Relaxed point defects in InPO4 (Imma)

Each is one defect in a periodic cell, named by the atoms that it adds and removes. Nearby atoms may have rearranged, and its site needn't be the most stable one. Unless it was free, the lattice is the bulk crystal's, which may come from another functional.

One interstitial In atom (In19O72P18, charge +3), relaxed in r2SCAN+rVV10:
109
Lattice="10.9632 0 0 5.4816 -6.8941 9.9123 5.4816 -6.8941 -9.9123" pbc="T T T"
O 9.389 -6.935 -8.408
O 12.496 -6.948 -8.42
P 8.189 -7.954 -8.25
P 13.71 -7.844 -8.223
O 6.994 -6.919 -8.084
O 14.887 -6.863 -8.041
O 13.596 -8.856 -7.067
O 8.341 -8.796 -7.013
In 5.518 -6.815 -6.567
O 5.456 -4.729 -6.487
O 8.397 -5.015 -6.201
O 13.487 -5.019 -6.197
O 14.872 -6.915 -5.172
O 7.041 -6.902 -5.115
P 8.213 -5.832 -4.964
P 13.701 -5.845 -4.966
O 9.69 -10.339 -4.938
In 8.301 -8.702 -4.934
In 13.662 -8.712 -4.855
O 12.506 -6.88 -4.79
O 9.417 -6.841 -4.76
P 10.98 -10.342 -4.033
O 7.967 -4.976 -3.756
O 13.924 -5.027 -3.731
O 10.998 -9.035 -3.285
In 10.966 -6.878 -3.285
O 10.899 -4.742 -3.3
O 7.985 -8.752 -2.871
O 13.944 -8.821 -2.836
P 10.956 -3.449 -2.532
O 9.408 -6.903 -1.816
O 12.526 -6.917 -1.848
In 8.216 -5.071 -1.727
In 13.725 -5.06 -1.65
O 12.264 -3.447 -1.668
In 2.764 -1.835 -1.652
In 8.224 -1.825 -1.729
P 13.702 -7.95 -1.634
P 8.222 -7.941 -1.628
O 4.237 -3.448 -1.559
O 14.889 -6.909 -1.478
O 9.692 -3.451 -1.548
O 6.823 -3.445 -1.536
O 7.058 -6.882 -1.388
P 5.511 -3.447 -0.642
O 13.481 -11.918 -0.399
O 19.408 -11.903 -0.404
O 8.446 -8.782 -0.406
O 13.486 -8.768 -0.4
O 16.458 -11.645 -0.064
O 16.461 -9.038 -0.055
In 16.387 -13.782 0.001
In 16.386 -6.901 0.002
O 5.552 -4.747 0.13
O 5.548 -2.149 0.134
O 13.473 -5.007 0.426
O 2.509 -1.888 0.424
O 8.59 -4.995 0.502
O 8.589 -1.904 0.501
P 16.425 -10.344 0.705
O 14.871 -6.856 1.505
O 7.015 -6.843 1.492
O 15.14 -10.346 1.6
O 17.698 -10.346 1.643
In 8.201 -8.789 1.648
In 13.692 -11.957 1.652
In 19.17 -11.898 1.652
O 9.688 -10.34 1.704
O 12.237 -10.341 1.725
In 13.697 -8.73 1.651
P 8.23 -5.949 1.69
P 13.671 -5.837 1.664
In 9.422 -3.449 1.742
O 12.477 -6.872 1.829
O 9.406 -6.931 1.871
P 10.962 -10.342 2.631
O 8.117 -4.937 2.846
O 13.824 -4.996 2.901
O 10.852 -4.665 3.04
O 10.851 -2.233 3.041
In 11.001 -6.98 3.345
O 10.94 -9.067 3.434
O 8.003 -8.771 3.712
O 13.882 -8.775 3.711
P 10.974 -3.449 4.005
O 9.392 -6.88 4.742
O 12.525 -6.887 4.795
O 12.243 -3.448 4.838
P 13.696 -7.957 4.947
P 8.218 -7.948 4.944
O 6.784 -3.451 4.943
O 9.685 -3.45 4.873
In 13.784 -5.086 4.981
O 7.024 -6.911 5.122
In 8.184 -5.082 5.057
O 14.9 -6.948 5.151
O 8.438 -8.769 6.178
O 13.449 -8.813 6.155
O 16.375 -9.048 6.616
In 16.448 -6.913 6.626
O 5.509 -4.756 6.626
O 13.465 -5.038 7.043
O 8.457 -4.967 7.077
O 7.044 -6.875 8.063
O 14.891 -6.886 8.097
P 8.218 -5.84 8.279
P 13.703 -5.849 8.286
O 9.407 -6.879 8.433
O 12.541 -6.91 8.525

One interstitial In atom (In19O72P18, charge +1), relaxed in r2SCAN+rVV10:
109
Lattice="10.9632 0 0 5.4816 -6.8941 9.9123 5.4816 -6.8941 -9.9123" pbc="T T T"
In 10.948 -6.885 -9.897
O 9.379 -6.934 -8.441
O 12.523 -6.937 -8.446
P 8.189 -7.947 -8.24
P 13.711 -7.947 -8.24
O 7.006 -6.917 -8.046
O 14.892 -6.915 -8.047
O 8.391 -8.802 -7.023
O 13.508 -8.802 -7.023
O 16.432 -9.056 -6.608
In 5.466 -6.866 -6.55
O 5.465 -4.739 -6.492
O 8.421 -5.017 -6.179
O 13.471 -5.02 -6.183
O 7.027 -6.879 -5.105
O 14.866 -6.88 -5.107
O 9.665 -10.342 -4.911
O 12.229 -10.341 -4.915
O 15.139 -10.343 -4.919
O 17.717 -10.344 -4.916
In 8.225 -8.724 -4.935
In 13.668 -8.723 -4.933
P 8.216 -5.841 -4.944
P 13.677 -5.842 -4.947
O 9.402 -6.875 -4.763
O 12.491 -6.876 -4.766
P 10.948 -10.343 -3.997
O 8.008 -4.995 -3.72
O 13.885 -4.998 -3.723
O 10.95 -4.748 -3.399
In 10.949 -6.902 -3.287
O 10.948 -9.048 -3.225
O 8.004 -8.779 -2.864
O 13.887 -8.781 -2.862
P 10.949 -3.449 -2.645
O 9.397 -6.908 -1.814
O 12.5 -6.905 -1.815
In 8.182 -5.074 -1.656
In 13.714 -5.072 -1.657
O 9.674 -3.45 -1.697
O 12.227 -3.446 -1.703
In 2.756 -1.825 -1.658
In 8.183 -1.826 -1.658
P 8.216 -7.951 -1.632
P 13.68 -7.948 -1.633
O 4.185 -3.449 -1.588
O 6.754 -3.449 -1.58
O 14.873 -6.916 -1.454
O 7.025 -6.916 -1.449
P 5.467 -3.449 -0.67
O 13.462 -11.909 -0.4
O 19.397 -11.907 -0.402
O 8.432 -8.784 -0.403
O 13.466 -8.777 -0.401
O 16.432 -11.641 -0.049
O 16.43 -9.043 -0.048
In 16.428 -6.906 0.013
O 5.465 -4.749 0.097
O 5.464 -2.149 0.098
O 8.489 -4.997 0.44
O 13.416 -5.004 0.436
O 2.453 -1.891 0.435
O 8.492 -1.896 0.437
P 16.431 -10.342 0.723
In 10.923 -3.442 0.855
O 7.041 -6.856 1.464
O 14.86 -6.857 1.471
O 15.145 -10.343 1.63
O 17.716 -10.341 1.631
In 13.683 -11.952 1.667
In 19.177 -11.95 1.664
O 9.67 -10.344 1.721
O 12.229 -10.342 1.725
In 8.217 -8.736 1.663
In 13.684 -8.733 1.665
P 8.227 -5.843 1.673
P 13.671 -5.844 1.672
O 9.409 -6.874 1.865
O 12.487 -6.873 1.863
P 10.948 -10.342 2.639
O 8.021 -4.992 2.892
O 13.873 -4.99 2.891
O 10.948 -4.732 3.299
O 10.946 -9.051 3.419
In 10.95 -6.923 3.358
O 7.994 -8.771 3.729
O 13.9 -8.774 3.733
P 10.948 -3.448 4.119
O 9.386 -6.91 4.804
O 12.508 -6.91 4.803
P 8.199 -7.949 4.965
P 13.695 -7.948 4.967
In 8.186 -5.066 4.982
In 13.709 -5.069 4.979
O 7.012 -6.916 5.148
O 14.884 -6.918 5.148
O 8.408 -8.795 6.188
O 13.483 -8.794 6.19
O 16.424 -9.046 6.511
In 16.43 -6.893 6.624
O 5.466 -4.748 6.682
O 13.485 -5.015 7.049
O 8.406 -5.006 7.052
O 7.021 -6.888 8.094
O 14.879 -6.888 8.096
P 8.198 -5.841 8.28
P 13.699 -5.844 8.28
O 9.392 -6.873 8.46
O 12.507 -6.877 8.465

One interstitial In atom (In19O72P18, charge +2, atomic moments summing to 0.7 μB), loosely relaxed in r2SCAN+rVV10:
109
Lattice="10.9632 0 0 5.4816 -6.8941 9.9123 5.4816 -6.8941 -9.9123" pbc="T T T"
O 12.553 -6.97 -8.488
O 9.377 -6.938 -8.441
P 8.181 -7.949 -8.245
P 13.736 -7.932 -8.205
O 7.003 -6.909 -8.051
O 14.901 -6.901 -8.026
O 8.376 -8.795 -7.02
O 13.517 -8.813 -7.014
In 5.486 -6.844 -6.544
O 5.463 -4.737 -6.488
O 8.411 -5.021 -6.181
O 13.475 -5.03 -6.189
O 7.03 -6.89 -5.097
O 14.869 -6.892 -5.112
O 9.668 -10.343 -4.91
O 12.233 -10.344 -4.909
In 8.25 -8.721 -4.937
In 13.66 -8.723 -4.909
P 8.216 -5.839 -4.944
P 13.681 -5.846 -4.948
O 9.406 -6.865 -4.752
O 12.491 -6.878 -4.766
P 10.95 -10.343 -3.991
O 7.997 -4.983 -3.727
O 13.877 -5.003 -3.721
In 10.955 -6.903 -3.279
O 10.895 -4.744 -3.307
O 10.95 -9.045 -3.226
O 7.985 -8.778 -2.87
O 13.907 -8.8 -2.858
P 10.965 -3.448 -2.558
O 9.391 -6.91 -1.811
O 12.512 -6.915 -1.822
In 8.176 -5.089 -1.676
O 12.25 -3.448 -1.656
In 8.179 -1.805 -1.68
P 8.21 -7.959 -1.633
P 13.692 -7.956 -1.635
In 13.73 -5.076 -1.645
O 4.215 -3.45 -1.571
O 6.799 -3.445 -1.557
In 2.771 -1.822 -1.647
O 14.886 -6.918 -1.468
O 9.713 -3.448 -1.529
O 7.031 -6.908 -1.436
P 5.495 -3.447 -0.655
O 13.482 -11.906 -0.4
O 19.392 -11.891 -0.405
O 8.429 -8.795 -0.408
O 13.487 -8.78 -0.402
In 16.415 -13.772 0.01
O 16.447 -11.641 -0.043
O 16.447 -9.04 -0.035
In 16.415 -6.91 0.01
O 5.514 -4.749 0.108
O 5.51 -2.145 0.108
O 13.402 -5.007 0.436
O 2.44 -1.89 0.433
O 8.619 -4.953 0.492
O 8.62 -1.942 0.493
P 16.435 -10.343 0.73
In 10.302 -3.452 0.903
O 7.072 -6.82 1.425
O 14.859 -6.852 1.47
O 15.148 -10.345 1.631
O 17.717 -10.344 1.645
In 13.686 -11.95 1.665
In 19.182 -11.937 1.659
O 9.678 -10.341 1.719
O 12.233 -10.341 1.729
In 8.215 -8.749 1.656
In 13.689 -8.735 1.663
P 8.256 -5.858 1.706
P 13.661 -5.844 1.668
O 9.417 -6.891 1.887
O 12.484 -6.885 1.861
P 10.953 -10.343 2.642
O 8.036 -4.979 2.899
O 13.858 -4.999 2.894
O 10.892 -4.702 3.081
O 10.892 -2.199 3.078
O 10.947 -9.06 3.433
In 10.969 -6.952 3.366
O 7.993 -8.76 3.722
O 13.899 -8.768 3.728
P 10.935 -3.45 3.973
O 9.39 -6.904 4.802
O 12.513 -6.902 4.814
O 12.216 -3.448 4.842
O 9.677 -3.448 4.887
P 8.2 -7.948 4.964
P 13.7 -7.95 4.966
In 8.185 -5.069 5.004
In 13.731 -5.071 4.976
O 7.012 -6.913 5.148
O 14.891 -6.925 5.16
O 8.394 -8.794 6.189
O 13.483 -8.807 6.182
O 16.373 -9.045 6.608
In 5.474 -6.886 6.635
O 5.464 -4.745 6.689
O 13.467 -5.012 7.044
O 8.425 -4.988 7.056
O 7.033 -6.877 8.089
O 14.874 -6.879 8.102
P 8.21 -5.834 8.278
P 13.693 -5.831 8.281
O 9.404 -6.871 8.445
O 12.513 -6.883 8.477

O in place of one P atom (In18O73P17, charge +1), loosely relaxed in r2SCAN+rVV10:
108
Lattice="10.9632 0 0 5.4816 -6.8941 9.9123 5.4816 -6.8941 -9.9123" pbc="T T T"
In 10.954 -6.888 -9.889
O 9.404 -6.895 -8.435
O 12.512 -6.932 -8.431
P 13.7 -7.961 -8.256
P 8.22 -7.925 -8.26
O 7.035 -6.897 -8.078
O 14.888 -6.93 -8.081
O 8.437 -8.775 -7.037
O 13.49 -8.802 -7.029
O 16.468 -9.04 -6.66
In 5.483 -6.886 -6.624
O 5.475 -4.742 -6.539
O 8.441 -4.996 -6.188
O 13.446 -5.034 -6.211
O 14.878 -6.896 -5.175
O 7.031 -6.86 -5.14
In 13.717 -8.75 -4.965
In 8.217 -8.713 -4.969
P 13.691 -5.87 -4.995
P 8.22 -5.829 -4.962
O 12.249 -10.36 -4.918
O 9.403 -6.872 -4.782
O 12.513 -6.896 -4.766
P 10.951 -10.362 -4.034
O 13.949 -5.001 -3.797
O 8.019 -4.993 -3.729
O 10.923 -9.062 -3.27
In 10.942 -6.913 -3.316
O 10.996 -4.763 -3.343
O 7.989 -8.8 -2.902
O 13.944 -8.708 -2.887
P 10.967 -3.468 -2.57
O 9.386 -6.938 -1.846
O 12.486 -6.895 -1.82
In 13.693 -5.061 -1.776
P 8.198 -7.971 -1.665
In 8.213 -5.079 -1.656
O 9.67 -3.464 -1.685
P 13.672 -7.934 -1.63
O 4.155 -3.482 -1.577
O 6.735 -3.476 -1.598
O 12.252 -3.48 -1.635
In 8.202 -1.86 -1.636
In 2.742 -1.823 -1.639
O 7.014 -6.925 -1.489
O 14.82 -6.857 -1.38
P 5.458 -3.461 -0.677
O 13.484 -11.887 -0.417
O 19.438 -11.932 -0.382
O 8.402 -8.8 -0.432
O 13.463 -8.815 -0.439
O 16.448 -11.638 -0.066
O 16.442 -9.053 -0.094
In 5.494 -6.9 0.019
O 5.436 -4.743 0.12
O 5.452 -2.148 0.061
O 8.406 -5.015 0.42
O 2.521 -1.878 0.428
O 8.431 -1.906 0.428
O 13.492 -4.851 0.585
P 16.435 -10.341 0.709
O 7.043 -6.891 1.485
O 15.15 -10.315 1.604
O 17.721 -10.339 1.616
O 15.073 -6.982 1.608
In 19.18 -11.961 1.66
In 13.701 -11.917 1.654
O 9.682 -10.339 1.692
O 12.256 -10.313 1.705
In 8.222 -8.744 1.653
In 13.707 -8.626 1.655
O 12.332 -6.983 1.704
P 8.22 -5.85 1.655
O 13.685 -5.565 1.652
O 9.399 -6.889 1.821
P 10.969 -10.34 2.598
O 13.862 -4.855 2.719
O 8.03 -5.014 2.888
O 10.996 -4.742 3.186
In 10.943 -6.898 3.291
O 10.962 -9.052 3.4
O 8.035 -8.796 3.737
O 13.935 -8.81 3.752
P 10.978 -3.461 3.987
O 12.574 -6.858 4.694
O 9.426 -6.925 4.797
P 13.727 -7.931 4.944
O 4.183 -3.486 4.943
O 9.702 -3.475 4.909
O 12.284 -3.483 4.883
P 8.239 -7.968 4.97
In 8.226 -5.084 4.961
O 14.914 -6.891 5.132
In 13.701 -5.066 5.1
O 7.05 -6.937 5.156
O 8.448 -8.802 6.205
O 13.458 -8.708 6.199
O 16.477 -9.061 6.577
In 16.458 -6.916 6.627
O 5.442 -4.764 6.649
O 8.42 -4.992 7.034
O 13.452 -4.993 7.118
O 7.039 -6.871 8.091
O 14.888 -6.896 8.08
P 13.711 -5.868 8.311
P 8.221 -5.827 8.269
O 9.408 -6.861 8.445
O 12.525 -6.896 8.488

O in place of one P atom (In18O73P17, charge -1), loosely relaxed in r2SCAN+rVV10:
108
Lattice="10.9632 0 0 5.4816 -6.8941 9.9123 5.4816 -6.8941 -9.9123" pbc="T T T"
O 9.412 -6.842 -8.451
O 12.521 -6.915 -8.446
P 8.225 -7.862 -8.262
P 13.706 -7.942 -8.258
O 14.89 -6.913 -8.072
O 7.036 -6.843 -8.072
O 13.486 -8.783 -7.032
O 8.45 -8.695 -7.031
O 16.464 -9.044 -6.678
In 5.49 -6.892 -6.606
O 5.467 -4.78 -6.524
O 8.456 -5.028 -6.176
O 13.476 -5.022 -6.174
O 7.036 -6.88 -5.119
O 14.884 -6.886 -5.14
In 8.23 -8.731 -4.955
In 13.709 -8.738 -4.966
P 13.694 -5.856 -4.946
P 8.225 -5.846 -4.946
O 9.409 -6.885 -4.751
O 12.505 -6.89 -4.767
P 10.961 -10.369 -4.043
O 8.011 -5.01 -3.714
O 13.905 -5.039 -3.703
O 10.974 -4.761 -3.356
O 10.926 -9.068 -3.279
In 10.96 -6.911 -3.282
O 7.982 -8.787 -2.885
O 13.921 -8.733 -2.909
P 10.965 -3.472 -2.575
O 9.38 -6.922 -1.845
O 12.489 -6.926 -1.799
O 9.673 -3.469 -1.683
In 2.734 -1.836 -1.659
P 8.198 -7.962 -1.645
P 13.686 -7.968 -1.635
In 8.181 -5.082 -1.633
In 13.7 -5.095 -1.614
O 4.166 -3.462 -1.588
O 6.742 -3.452 -1.607
O 12.249 -3.478 -1.65
In 8.221 -1.851 -1.634
O 7.01 -6.936 -1.435
O 14.846 -6.897 -1.417
P 5.463 -3.463 -0.683
O 13.51 -8.86 -0.458
O 13.475 -11.922 -0.436
O 19.422 -11.924 -0.431
O 8.458 -8.8 -0.429
O 16.527 -9.136 -0.231
O 16.471 -11.683 -0.091
In 5.476 -0.005 -0.003
In 16.406 -6.977 0.083
O 5.452 -4.763 0.072
O 5.466 -2.157 0.079
O 8.438 -4.984 0.424
O 8.447 -1.889 0.43
O 2.519 -1.799 0.417
P 16.453 -10.357 0.642
O 13.443 -4.635 0.577
O 15.177 -10.312 1.543
O 7.069 -6.871 1.465
O 17.735 -10.344 1.578
In 8.227 -8.725 1.648
O 12.208 -7.11 1.618
P 8.233 -5.84 1.648
O 13.686 -5.417 1.64
In 19.185 -11.941 1.653
In 13.704 -11.847 1.65
O 9.679 -10.347 1.715
In 13.715 -8.515 1.656
O 15.243 -7.158 1.713
O 12.237 -10.301 1.751
O 9.399 -6.872 1.826
P 10.96 -10.351 2.65
O 13.834 -4.633 2.713
O 8.026 -4.988 2.873
In 11.002 -6.965 3.231
O 10.976 -4.757 3.236
O 10.882 -9.123 3.515
O 7.99 -8.793 3.724
O 13.875 -8.868 3.77
P 10.981 -3.458 3.992
O 9.434 -6.935 4.74
O 12.553 -6.899 4.739
P 8.244 -7.959 4.944
P 13.712 -7.974 4.947
In 8.266 -5.079 4.933
In 13.709 -5.098 4.924
O 4.196 -3.486 4.94
O 12.28 -3.466 4.894
O 9.704 -3.445 4.92
O 6.775 -3.468 4.982
O 7.062 -6.918 5.142
O 14.911 -6.931 5.102
O 8.457 -8.788 6.182
O 13.482 -8.737 6.222
O 16.474 -9.065 6.571
In 16.448 -6.914 6.581
O 5.469 -4.764 6.651
O 8.437 -5.01 7.013
O 13.505 -5.039 7.012
O 7.037 -6.884 8.05
O 14.905 -6.895 8.068
P 8.223 -5.846 8.245
P 13.718 -5.86 8.252
O 9.411 -6.881 8.418
O 12.53 -6.891 8.445

O in place of one P atom (In18O73P17, charge -3), loosely relaxed in r2SCAN+rVV10:
108
Lattice="10.9632 0 0 5.4816 -6.8941 9.9123 5.4816 -6.8941 -9.9123" pbc="T T T"
O 12.523 -6.936 -8.452
O 9.368 -6.896 -8.418
P 8.14 -7.866 -8.241
P 13.721 -7.933 -8.213
O 14.881 -6.873 -8.021
O 7.01 -6.79 -7.959
O 8.34 -8.765 -7.044
O 13.473 -8.743 -6.971
O 16.379 -9.046 -6.632
In 16.415 -6.877 -6.536
O 5.457 -4.746 -6.5
O 13.414 -5.06 -6.245
O 8.39 -5.002 -6.128
O 7.004 -6.894 -5.074
O 14.826 -6.879 -5.109
P 13.625 -5.848 -4.99
O 15.121 -10.286 -4.886
O 17.697 -10.26 -4.909
In 8.25 -8.724 -4.947
In 13.623 -8.726 -4.893
P 8.18 -5.835 -4.899
O 9.386 -6.864 -4.757
O 12.444 -6.874 -4.769
P 10.933 -10.349 -4.025
O 13.839 -4.972 -3.798
O 7.962 -5.048 -3.648
O 10.943 -4.709 -3.469
O 10.946 -9.016 -3.312
In 10.91 -6.819 -3.241
O 8.139 -8.846 -2.87
O 13.764 -8.774 -2.829
P 10.93 -3.474 -2.588
O 4.516 -3.238 -2.229
O 9.365 -6.866 -1.813
O 12.491 -6.801 -1.806
In 13.867 -5.013 -1.73
O 9.668 -3.525 -1.681
O 12.229 -3.52 -1.696
P 8.265 -7.979 -1.641
P 13.612 -7.909 -1.602
O 6.801 -3.245 -1.563
In 2.854 -1.999 -1.581
In 8.283 -1.851 -1.585
O 7.005 -7.074 -1.483
O 14.851 -6.948 -1.48
In 7.894 -5.031 -1.516
P 5.246 -3.513 -0.824
O 19.417 -11.874 -0.468
O 5.837 -4.963 -0.483
O 13.444 -11.992 -0.416
O 16.478 -9.273 -0.37
O 8.545 -8.802 -0.41
O 13.367 -8.715 -0.367
O 3.714 -3.968 -0.183
O 16.489 -11.804 -0.019
In 16.412 -7.013 0.033
In 5.456 -0.141 0.004
O 5.352 -2.232 0.076
O 8.669 -4.993 0.445
O 2.281 -1.687 0.417
O 8.531 -1.886 0.503
P 16.44 -10.418 0.593
O 7.186 -6.816 1.383
O 15.173 -10.372 1.519
O 17.722 -10.325 1.536
In 19.149 -11.933 1.588
In 8.204 -8.704 1.648
In 13.69 -11.854 1.672
O 9.67 -10.347 1.718
In 13.867 -8.475 1.713
O 15.555 -7.445 1.744
P 8.361 -5.831 1.651
O 12.246 -10.258 1.774
O 9.497 -6.899 1.903
O 12.43 -6.87 1.889
O 13.04 -5.484 1.855
P 10.953 -10.333 2.646
O 14.01 -5.328 2.835
O 8.109 -4.989 2.882
In 10.98 -6.957 3.41
O 10.932 -4.763 3.442
O 10.855 -9.089 3.489
O 7.939 -8.775 3.716
O 13.77 -8.833 3.793
P 10.924 -3.416 4.112
O 9.356 -6.953 4.819
O 12.464 -6.961 4.928
In 13.619 -5.084 4.89
O 4.186 -3.476 4.95
P 13.684 -7.979 5.018
P 8.127 -7.949 4.958
In 8.233 -5.072 4.963
O 6.746 -3.483 4.984
O 6.966 -6.869 5.075
O 14.867 -6.934 5.14
O 8.226 -8.766 6.196
O 13.563 -8.804 6.254
O 16.403 -9.052 6.579
In 16.428 -6.92 6.597
O 5.451 -4.729 6.693
O 8.42 -5.068 7.047
O 13.485 -5.047 6.99
O 7.015 -6.95 8.048
O 14.903 -6.867 8.097
P 13.695 -5.853 8.24
P 8.184 -5.932 8.264
O 9.383 -6.945 8.441
O 12.529 -6.879 8.463

O in place of one P atom (In18O73P17, charge -2, atomic moments summing to 0.9 μB), loosely relaxed in r2SCAN+rVV10:
108
Lattice="10.9632 0 0 5.4816 -6.8941 9.9123 5.4816 -6.8941 -9.9123" pbc="T T T"
O 12.519 -6.9 -8.453
O 9.412 -6.828 -8.457
P 13.704 -7.924 -8.259
P 8.225 -7.849 -8.261
O 14.889 -6.9 -8.067
O 7.034 -6.83 -8.067
O 13.478 -8.764 -7.035
O 8.456 -8.664 -7.021
O 16.463 -9.046 -6.691
In 5.488 -6.895 -6.591
O 5.44 -4.801 -6.51
O 8.463 -5.05 -6.169
O 13.473 -5.016 -6.147
O 7.033 -6.889 -5.105
O 14.879 -6.877 -5.118
In 13.707 -8.729 -4.967
O 12.266 -10.355 -4.92
In 8.234 -8.737 -4.942
P 8.224 -5.856 -4.934
P 13.684 -5.85 -4.915
O 12.493 -6.893 -4.765
O 9.407 -6.892 -4.725
P 10.972 -10.364 -4.029
O 7.999 -5.011 -3.71
O 13.869 -5.062 -3.649
O 10.957 -4.765 -3.358
In 10.966 -6.914 -3.258
O 10.944 -9.073 -3.247
O 7.968 -8.775 -2.869
O 13.933 -8.723 -2.918
P 10.951 -3.468 -2.59
O 12.487 -6.952 -1.781
O 9.372 -6.909 -1.838
O 9.659 -3.461 -1.696
O 12.23 -3.459 -1.668
In 2.729 -1.843 -1.666
P 13.697 -7.98 -1.631
P 8.188 -7.949 -1.63
In 8.158 -5.086 -1.625
O 4.166 -3.448 -1.596
O 6.739 -3.437 -1.602
In 8.221 -1.835 -1.635
In 13.675 -5.102 -1.503
O 7.001 -6.933 -1.405
O 14.843 -6.896 -1.406
P 5.454 -3.458 -0.683
O 19.421 -11.913 -0.466
O 13.553 -8.902 -0.476
O 13.463 -11.943 -0.444
O 8.47 -8.793 -0.421
O 16.55 -9.167 -0.273
O 16.495 -11.699 -0.107
In 16.371 -6.998 0.136
O 5.445 -4.76 0.063
O 5.464 -2.153 0.087
O 8.446 -4.947 0.428
O 8.449 -1.873 0.431
O 2.514 -1.775 0.415
P 16.46 -10.369 0.622
O 13.317 -4.56 0.575
O 15.191 -10.347 1.525
O 12.114 -7.271 1.548
O 7.078 -6.838 1.458
In 19.187 -11.93 1.648
In 13.702 -11.83 1.65
O 17.741 -10.349 1.568
P 8.232 -5.808 1.649
O 13.718 -5.369 1.631
O 9.669 -10.348 1.728
In 8.222 -8.703 1.651
In 13.717 -8.478 1.659
O 12.221 -10.335 1.774
O 15.351 -7.322 1.791
O 9.385 -6.842 1.838
P 10.95 -10.365 2.674
O 14.003 -4.546 2.71
O 8.015 -4.949 2.87
In 11.038 -6.994 3.179
O 10.984 -4.759 3.247
O 10.854 -9.16 3.565
O 7.975 -8.793 3.722
O 13.841 -8.911 3.792
P 10.989 -3.456 3.99
O 9.441 -6.933 4.71
O 12.557 -6.9 4.725
In 13.73 -5.107 4.804
P 8.254 -7.95 4.932
P 13.703 -7.985 4.944
In 8.29 -5.079 4.924
O 12.281 -3.451 4.897
O 9.708 -3.431 4.915
O 4.211 -3.466 4.958
O 14.914 -6.955 5.084
O 7.073 -6.906 5.136
O 8.472 -8.775 6.171
O 13.469 -8.727 6.232
O 16.456 -9.072 6.537
In 16.441 -6.916 6.557
O 5.484 -4.767 6.652
O 13.537 -5.064 6.95
O 8.444 -5.014 7.01
O 7.036 -6.893 8.027
O 14.917 -6.896 8.065
P 8.22 -5.858 8.236
P 13.726 -5.854 8.215
O 9.41 -6.89 8.407
O 12.529 -6.88 8.422
In 10.958 -6.896 9.893

O in place of one In atom (In17O73P18, charge +1, atomic moments summing to 1.7 μB), loosely relaxed in r2SCAN+rVV10:
108
Lattice="10.9632 0 0 5.4816 -6.8941 9.9123 5.4816 -6.8941 -9.9123" pbc="T T T"
O 9.418 -6.937 -8.423
O 12.518 -6.915 -8.42
P 8.229 -7.972 -8.268
P 13.712 -7.944 -8.267
O 7.046 -6.934 -8.082
O 14.894 -6.904 -8.088
O 8.423 -8.829 -7.047
O 13.522 -8.795 -7.041
O 16.461 -9.047 -6.671
In 5.487 -6.891 -6.637
O 5.439 -4.74 -6.498
O 8.416 -4.971 -6.162
O 13.45 -5.027 -6.16
O 7.035 -6.87 -5.152
O 14.901 -6.899 -5.169
In 8.216 -8.711 -4.976
In 13.758 -8.747 -4.968
P 13.72 -5.871 -4.951
O 9.704 -10.295 -4.893
O 12.283 -10.319 -4.893
P 8.214 -5.835 -4.945
O 9.413 -6.866 -4.796
O 12.549 -6.913 -4.72
P 10.992 -10.324 -3.984
O 14.001 -5.058 -3.715
O 8.011 -5.043 -3.685
In 10.948 -6.892 -3.319
O 11.057 -4.754 -3.342
O 11.022 -9.041 -3.181
O 7.986 -8.696 -2.886
O 14.097 -8.687 -2.84
P 10.938 -3.431 -2.612
O 9.462 -6.912 -1.811
O 12.583 -6.91 -1.822
In 13.613 -4.971 -1.702
O 9.639 -3.468 -1.741
O 12.21 -3.364 -1.673
In 2.768 -1.793 -1.669
In 8.201 -1.841 -1.672
P 8.287 -7.961 -1.606
P 13.667 -8.007 -1.594
In 8.154 -5.096 -1.591
O 4.188 -3.467 -1.573
O 6.734 -3.467 -1.565
O 7.101 -6.98 -1.262
O 14.885 -6.85 -1.211
P 5.458 -3.416 -0.636
O 8.574 -8.875 -0.452
O 13.502 -11.896 -0.409
O 19.386 -11.921 -0.406
O 13.426 -8.832 -0.389
O 16.413 -9.226 -0.337
O 16.422 -11.724 -0.038
O 15.675 -6.899 -0.002
O 5.459 -2.068 0.035
In 5.499 -0.003 -0.002
O 5.449 -4.568 0.328
O 13.429 -4.956 0.387
O 8.575 -4.913 0.446
O 2.54 -1.893 0.403
O 8.425 -1.87 0.404
P 16.42 -10.376 0.633
O 14.886 -6.942 1.209
O 7.102 -6.809 1.259
O 15.15 -10.322 1.567
O 17.696 -10.321 1.561
In 8.156 -8.693 1.585
P 8.288 -5.826 1.601
P 13.67 -5.782 1.591
In 13.729 -11.996 1.663
In 19.164 -11.95 1.67
O 12.21 -10.424 1.669
O 9.637 -10.322 1.737
In 13.609 -8.817 1.699
O 9.463 -6.876 1.805
O 12.583 -6.876 1.819
P 10.937 -10.359 2.608
O 14.101 -5.104 2.838
O 7.99 -5.089 2.879
O 11.024 -4.747 3.178
O 11.056 -9.036 3.337
In 10.948 -6.897 3.314
O 8.01 -8.743 3.679
O 14 -8.733 3.712
P 10.992 -3.464 3.981
O 12.55 -6.876 4.714
O 9.414 -6.923 4.792
P 8.213 -7.953 4.94
P 13.719 -7.919 4.948
O 9.704 -3.494 4.89
O 12.283 -3.468 4.89
In 8.213 -5.079 4.97
In 13.757 -5.041 4.965
O 7.034 -6.918 5.147
O 14.9 -6.89 5.165
O 8.414 -8.818 6.156
O 13.449 -8.762 6.157
O 16.402 -9.05 6.494
In 5.487 -6.898 6.632
O 5.497 -4.742 6.668
O 8.426 -4.962 7.041
O 13.521 -4.996 7.038
O 7.047 -6.856 8.076
O 14.895 -6.885 8.085
P 8.229 -5.817 8.262
P 13.711 -5.846 8.263
O 9.417 -6.852 8.421
O 12.517 -6.876 8.416
